Relaxed crystal structures

ThSn2Te4 (I-42d), relaxed in r2SCAN+rVV10:
{"group": "I-42d", "cell": {"a": 9.74, "c": 9.425}, "sites": [["Th", "4a", 0, 0, 0], ["Sn", "8d", 0.3224, 0.25, 0.125], ["Te", "16e", 0.064, 0.318, 0.945]]}

Ag2SnTe2 (P-3m1), relaxed in r2SCAN+rVV10:
{"group": "P-3m1", "cell": {"a": 4.534, "c": 7.625}, "sites": [["Sn", "1a", 0, 0, 0], ["Te", "2d", "1/3", "2/3", 0.2316], ["Ag", "2d", "1/3", "2/3", 0.6025]]}

Ag2SnTe2 (R-3m), relaxed in r2SCAN+rVV10:
{"group": "R-3m", "cell": {"a": 4.443, "c": 24.284}, "sites": [["Sn", "3a", 0, 0, 0], ["Ag", "6c", 0, 0, 0.1373], ["Te", "6c", 0, 0, 0.2541]]}

Ag2Sn2Te3 (P-3m1), relaxed in r2SCAN+rVV10:
{"group": "P-3m1", "cell": {"a": 4.467, "c": 11.72}, "sites": [["Te", "1a", 0, 0, 0], ["Sn", "2d", "1/3", "2/3", 0.1579], ["Ag", "2d", "1/3", "2/3", 0.4388], ["Te", "2d", "1/3", "2/3", 0.6803]]}

Ag2SnTe2 (P-3m1), relaxed in r2SCAN+rVV10:
{"group": "P-3m1", "cell": {"a": 4.534, "c": 15.295}, "sites": [["Te", "1a", 0, 0, 0], ["Te", "1b", 0, 0, 0.5], ["Te", "2d", "1/3", "2/3", 0.2335], ["Sn", "2d", "1/3", "2/3", 0.884], ["Ag", "2c", 0, 0, 0.3139], ["Ag", "2d", "1/3", "2/3", 0.4183]]}

Ag2SnTe2 (P63/mmc), relaxed in r2SCAN+rVV10:
{"group": "P6_3/mmc", "cell": {"a": 4.518, "c": 30.959}, "sites": [["Te", "2a", 0, 0, 0], ["Te", "2b", 0, 0, 0.25], ["Te", "4f", "1/3", "2/3", 0.1156], ["Sn", "4f", "1/3", "2/3", 0.9423], ["Ag", "4e", 0, 0, 0.1574], ["Ag", "4f", "1/3", "2/3", 0.2052]]}

Ag2SnTe2 (P2/c), relaxed in r2SCAN+rVV10:
{"group": "P2/c", "cell": {"a": 15.078, "b": 4.581, "c": 7.881, "beta": 91.25}, "sites": [["Ag", "4g", 0.0765, 0.1377, 0.4361], ["Ag", "4g", 0.1882, 0.2314, 0.7374], ["Sn", "4g", 0.3824, 0.2157, 0.078], ["Te", "2e", 0, 0.6551, 0.25], ["Te", "2f", 0.5, 0.7449, 0.25], ["Te", "4g", 0.2634, 0.2618, 0.4069]]}

Na2Sn2Te3 (I213), relaxed in r2SCAN+rVV10:
{"group": "I2_13", "cell": {"a": 9.444}, "sites": [["Sn", "8a", 0.0579, 0.0579, 0.0579], ["Na", "8a", 0.3236, 0.3236, 0.3236], ["Te", "12b", 0.3741, 0, 0.25]]}
